Relaxed surfaces of Cu3V2O8 (P-1)

Miller indices refer to the conventional cell with roughly a = 5.2 Å, b = 5.4 Å, c = 6.5 Å, alpha = 69.2°, beta = 88.7°, gamma = 68.1°. A slab's termination, or an adsorbate's site, needn't be the most stable one. Unless it was free, the lattice is the bulk crystal's, which may come from another functional.

A (011) slab (12 Cu, 32 O and 8 V atoms), relaxed in r2SCAN:
52
Lattice="6.8469 0 0 -2.5487 9.8337 0 0 0 23.6362" pbc="T T F"
O 0.667 0.296 7.978
O -0.607 5.213 7.978
Cu 0.342 2.13 8.223
Cu -0.933 7.047 8.223
O 1.98 2.828 8.428
O 0.706 7.745 8.428
O 5.407 2.574 8.542
O 4.133 7.49 8.542
O 3.642 4.804 8.591
O 2.368 9.721 8.591
V 5.212 4.299 8.934
V 3.937 9.216 8.934
Cu 4.229 1.354 9.513
Cu 2.954 6.271 9.513
V 2.14 3.37 10.064
V 0.865 8.287 10.064
O 3.043 0.113 10.385
O 1.769 5.03 10.385
O 3.728 2.821 10.617
O 5.593 4.71 10.598
O 2.454 7.738 10.617
O 4.319 9.627 10.598
O 1.006 2.47 10.911
O -0.268 7.387 10.911
Cu 1.295 0.722 11.685
Cu 0.021 5.639 11.685
Cu 4.965 3.416 11.951
Cu 3.69 8.333 11.951
O 5.254 1.667 12.725
O 3.979 6.584 12.725
O 2.532 1.317 13.019
O -0.607 4.345 13.039
O 1.258 6.234 13.019
O -1.882 9.262 13.039
O 3.217 4.025 13.251
O 1.943 8.942 13.251
V 4.12 0.768 13.572
V 2.846 5.685 13.572
Cu 2.031 2.784 14.123
Cu 0.757 7.7 14.123
V -0.226 4.755 14.702
V -1.5 9.672 14.702
O 1.344 4.251 15.045
O 0.069 9.168 15.045
O 0.853 1.564 15.095
O -0.421 6.481 15.095
O 4.28 1.31 15.208
O 3.005 6.227 15.208
Cu 5.919 2.008 15.413
Cu 4.644 6.925 15.413
O 5.593 3.842 15.658
O 4.318 8.759 15.658

A (011) slab with CO added as an adsorbate (1 C, 12 Cu, 33 O and 8 V atoms), relaxed in r2SCAN with the first 30 atoms held:
54
Lattice="6.8469 0 0 -2.5487 9.8337 0 0 0 23.6362" pbc="T T F"
O 0.667 0.296 6.728
O -0.607 5.213 6.728
Cu 0.342 2.13 6.973
Cu -0.933 7.047 6.973
O 1.98 2.828 7.178
O 0.706 7.745 7.178
O 5.407 2.574 7.292
O 3.642 4.804 7.341
O 4.133 7.49 7.292
O 2.368 9.721 7.341
V 5.212 4.299 7.684
V 3.937 9.216 7.684
Cu 4.229 1.354 8.263
Cu 2.954 6.271 8.263
V 2.14 3.37 8.814
V 0.865 8.287 8.814
O 3.043 0.113 9.135
O 1.769 5.03 9.135
O 5.593 4.71 9.348
O 4.319 9.627 9.348
O 3.728 2.821 9.367
O 2.454 7.738 9.367
O 1.006 2.47 9.661
O -0.268 7.387 9.661
Cu 1.295 0.722 10.435
Cu 0.021 5.639 10.435
Cu 4.965 3.416 10.701
Cu 3.69 8.333 10.701
O 5.254 1.667 11.475
O 3.979 6.584 11.475
O -0.562 4.297 11.75
O 1.257 6.276 11.832
O -1.899 9.273 11.779
O 2.448 1.323 11.889
O 3.241 4.009 11.984
O 1.749 8.937 12.071
V 4.121 0.784 12.349
V 2.882 5.735 12.398
Cu 2.082 2.88 12.864
Cu 0.569 7.643 12.938
V 1.014 0.012 13.395
V -0.236 4.65 13.433
O 1.454 4.335 13.723
O -0.586 6.295 13.836
O 1.016 1.788 13.856
O 3.25 6.252 13.944
O 4.233 1.233 13.972
O -0.262 8.948 14.012
Cu 6.006 1.722 14.275
O 5.703 3.588 14.348
O 3.963 9.621 14.358
Cu 4.71 6.896 14.928
C -1.915 7.669 16.516
O -1.774 8.188 17.514

A (011) slab with CO added as an adsorbate (1 C, 12 Cu, 33 O and 8 V atoms), relaxed in r2SCAN with the first 30 atoms held:
54
Lattice="6.8469 0 0 -2.5487 9.8337 0 0 0 23.6362" pbc="T T F"
O 0.667 0.296 6.728
O -0.607 5.213 6.728
Cu 0.342 2.13 6.973
Cu -0.933 7.047 6.973
O 1.98 2.828 7.178
O 0.706 7.745 7.178
O 5.407 2.574 7.292
O 3.642 4.804 7.341
O 4.133 7.49 7.292
O 2.368 9.721 7.341
V 5.212 4.299 7.684
V 3.937 9.216 7.684
Cu 4.229 1.354 8.263
Cu 2.954 6.271 8.263
V 2.14 3.37 8.814
V 0.865 8.287 8.814
O 3.043 0.113 9.135
O 1.769 5.03 9.135
O 5.593 4.71 9.348
O 4.319 9.627 9.348
O 3.728 2.821 9.367
O 2.454 7.738 9.367
O 1.006 2.47 9.661
O -0.268 7.387 9.661
Cu 1.295 0.722 10.435
Cu 0.021 5.639 10.435
Cu 4.965 3.416 10.701
Cu 3.69 8.333 10.701
O 5.254 1.667 11.475
O 3.979 6.584 11.475
O 2.543 1.336 11.819
O -0.641 4.359 11.797
O 1.216 6.242 11.809
O -1.827 9.208 11.755
O 3.087 4.024 12.03
O 1.965 8.967 12.012
V 2.821 5.698 12.313
V 4.162 0.796 12.374
Cu 1.891 2.762 12.879
Cu 0.756 7.763 12.886
V -1.519 9.632 13.431
V -0.316 4.808 13.455
O 0.676 1.474 13.77
O -0.411 6.55 13.845
O 0.104 9.266 13.802
O 1.149 4.128 13.941
O 4.549 1.337 13.971
O 2.943 6.17 13.964
Cu 4.622 6.807 14.157
O 5.339 4.115 14.411
O 4.362 8.647 14.387
Cu 5.919 2.234 14.744
C 0.13 2.716 16.239
O 0.787 3.014 17.102

A (011) slab with H2O added as an adsorbate (12 Cu, 2 H, 33 O and 8 V atoms), relaxed in r2SCAN with the first 30 atoms held:
55
Lattice="6.8469 0 0 -2.5487 9.8337 0 0 0 23.6362" pbc="T T F"
O 0.667 0.296 6.728
O -0.607 5.213 6.728
Cu 0.342 2.13 6.973
Cu -0.933 7.047 6.973
O 1.98 2.828 7.178
O 0.706 7.745 7.178
O 5.407 2.574 7.292
O 3.642 4.804 7.341
O 4.133 7.49 7.292
O 2.368 9.721 7.341
V 5.212 4.299 7.684
V 3.937 9.216 7.684
Cu 4.229 1.354 8.263
Cu 2.954 6.271 8.263
V 2.14 3.37 8.814
V 0.865 8.287 8.814
O 3.043 0.113 9.135
O 1.769 5.03 9.135
O 5.593 4.71 9.348
O 4.319 9.627 9.348
O 3.728 2.821 9.367
O 2.454 7.738 9.367
O 1.006 2.47 9.661
O -0.268 7.387 9.661
Cu 1.295 0.722 10.435
Cu 0.021 5.639 10.435
Cu 4.965 3.416 10.701
Cu 3.69 8.333 10.701
O 5.254 1.667 11.475
O 3.979 6.584 11.475
O 2.491 1.315 11.812
O -0.563 4.299 11.759
O 1.266 6.251 11.817
O -1.917 9.274 11.804
O 3.236 4.048 12.007
O 1.817 8.94 12.03
V 4.098 0.78 12.315
V 2.888 5.712 12.373
Cu 2.027 2.846 12.88
Cu 0.617 7.679 12.87
V -0.255 4.718 13.438
V -1.593 9.727 13.455
O 0.857 1.626 13.845
O 1.358 4.334 13.806
O -0.591 6.401 13.78
O 4.221 1.249 13.969
O 3.26 6.224 13.977
O -0.109 9.047 13.963
Cu 5.89 1.91 14.153
O 5.615 3.741 14.391
O 4.086 9.021 14.423
Cu 4.654 7.137 14.676
H -0.337 8.232 15.554
O -0.96 7.743 16.144
H -1.388 8.433 16.664

A (011) slab (12 Cu, 32 O and 8 V atoms), relaxed in r2SCAN with the first 30 atoms held:
52
Lattice="6.8469 0 0 -2.5487 9.8337 0 0 0 23.6362" pbc="T T F"
O 0.667 0.296 6.728
O -0.607 5.213 6.728
Cu 0.342 2.13 6.973
Cu -0.933 7.047 6.973
O 1.98 2.828 7.178
O 0.706 7.745 7.178
O 5.407 2.574 7.292
O 3.642 4.804 7.341
O 4.133 7.49 7.292
O 2.368 9.721 7.341
V 5.212 4.299 7.684
V 3.937 9.216 7.684
Cu 4.229 1.354 8.263
Cu 2.954 6.271 8.263
V 2.14 3.37 8.814
V 0.865 8.287 8.814
O 3.043 0.113 9.135
O 1.769 5.03 9.135
O 5.593 4.71 9.348
O 4.319 9.627 9.348
O 3.728 2.821 9.367
O 2.454 7.738 9.367
O 1.006 2.47 9.661
O -0.268 7.387 9.661
Cu 1.295 0.722 10.435
Cu 0.021 5.639 10.435
Cu 4.965 3.416 10.701
Cu 3.69 8.333 10.701
O 5.254 1.667 11.475
O 3.979 6.584 11.475
O -0.552 4.286 11.759
O 1.277 6.247 11.823
O -1.939 9.305 11.788
O 2.455 1.303 11.859
O 3.247 4.052 12.049
O 1.738 8.928 12.047
V 4.087 0.778 12.308
V 2.893 5.722 12.402
Cu 2.043 2.86 12.926
Cu 0.595 7.627 12.909
V -1.641 9.789 13.434
V -0.274 4.638 13.456
O 1.352 4.339 13.833
O -0.609 6.322 13.813
O 0.876 1.657 13.911
O 4.174 1.179 13.967
O 3.285 6.273 13.984
O -0.337 8.855 14.02
Cu 5.878 1.763 14.241
Cu 4.749 7.395 14.184
O 3.908 9.145 14.299
O 5.61 3.609 14.357

A (011) slab (12 Cu, 32 O and 8 V atoms), relaxed in HSE06+D4 with the first 30 atoms held:
52
Lattice="6.8469 0 0 -2.5487 9.8337 0 0 0 23.6362" pbc="T T F"
O 0.667 0.296 6.728
O -0.607 5.213 6.728
Cu 0.342 2.13 6.973
Cu -0.933 7.047 6.973
O 1.98 2.828 7.178
O 0.706 7.745 7.178
O 5.407 2.574 7.292
O 3.642 4.804 7.341
O 4.133 7.49 7.292
O 2.368 9.721 7.341
V 5.212 4.299 7.684
V 3.937 9.216 7.684
Cu 4.229 1.354 8.263
Cu 2.954 6.271 8.263
V 2.14 3.37 8.814
V 0.865 8.287 8.814
O 3.043 0.113 9.135
O 1.769 5.03 9.135
O 5.593 4.71 9.348
O 4.319 9.627 9.348
O 3.728 2.821 9.367
O 2.454 7.738 9.367
O 1.006 2.47 9.661
O -0.268 7.387 9.661
Cu 1.295 0.722 10.435
Cu 0.021 5.639 10.435
Cu 4.965 3.416 10.701
Cu 3.69 8.333 10.701
O 5.254 1.667 11.475
O 3.979 6.584 11.475
O 2.474 1.325 11.828
O -0.562 4.292 11.778
O 1.294 6.257 11.823
O -1.941 9.305 11.804
O 3.211 4.077 12.046
O 1.721 8.963 12.033
V 4.08 0.794 12.28
V 2.895 5.731 12.377
Cu 2.02 2.859 12.913
Cu 0.6 7.64 12.905
V -1.668 9.777 13.435
V -0.308 4.653 13.456
O 1.275 4.315 13.845
O -0.616 6.334 13.791
O 4.152 1.192 13.925
O 0.827 1.638 13.871
O 3.256 6.247 13.956
O -0.369 8.871 14.004
Cu 5.835 1.818 14.244
Cu 4.724 7.359 14.199
O 3.901 9.128 14.28
O 5.56 3.66 14.354

A (011) slab with H2O added as an adsorbate (12 Cu, 2 H, 33 O and 8 V atoms), relaxed in HSE06+D4 with the first 30 atoms held:
55
Lattice="6.8469 0 0 -2.5487 9.8337 0 0 0 23.6362" pbc="T T F"
O 0.667 0.296 6.728
O -0.607 5.213 6.728
Cu 0.342 2.13 6.973
Cu -0.933 7.047 6.973
O 1.98 2.828 7.178
O 0.706 7.745 7.178
O 5.407 2.574 7.292
O 3.642 4.804 7.341
O 4.133 7.49 7.292
O 2.368 9.721 7.341
V 5.212 4.299 7.684
V 3.937 9.216 7.684
Cu 4.229 1.354 8.263
Cu 2.954 6.271 8.263
V 2.14 3.37 8.814
V 0.865 8.287 8.814
O 3.043 0.113 9.135
O 1.769 5.03 9.135
O 5.593 4.71 9.348
O 4.319 9.627 9.348
O 3.728 2.821 9.367
O 2.454 7.738 9.367
O 1.006 2.47 9.661
O -0.268 7.387 9.661
Cu 1.295 0.722 10.435
Cu 0.021 5.639 10.435
Cu 4.965 3.416 10.701
Cu 3.69 8.333 10.701
O 5.254 1.667 11.475
O 3.979 6.584 11.475
O 2.498 1.342 11.793
O -0.577 4.305 11.78
O 1.277 6.268 11.818
O -1.915 9.269 11.818
O 3.187 4.081 12.013
O 1.767 8.977 12.024
V 4.084 0.801 12.284
V 2.883 5.732 12.351
Cu 1.997 2.854 12.88
Cu 0.595 7.686 12.876
V -0.308 4.718 13.444
V -1.632 9.721 13.454
O 0.81 1.609 13.819
O 1.263 4.313 13.832
O -0.625 6.396 13.766
O 4.18 1.251 13.925
O 3.215 6.212 13.947
O -0.18 9.038 13.986
Cu 5.845 1.926 14.157
O 5.549 3.759 14.378
O 4.041 9.033 14.382
Cu 4.622 7.102 14.666
H -0.442 8.293 15.529
O -1.016 7.751 16.126
H -1.465 8.388 16.689
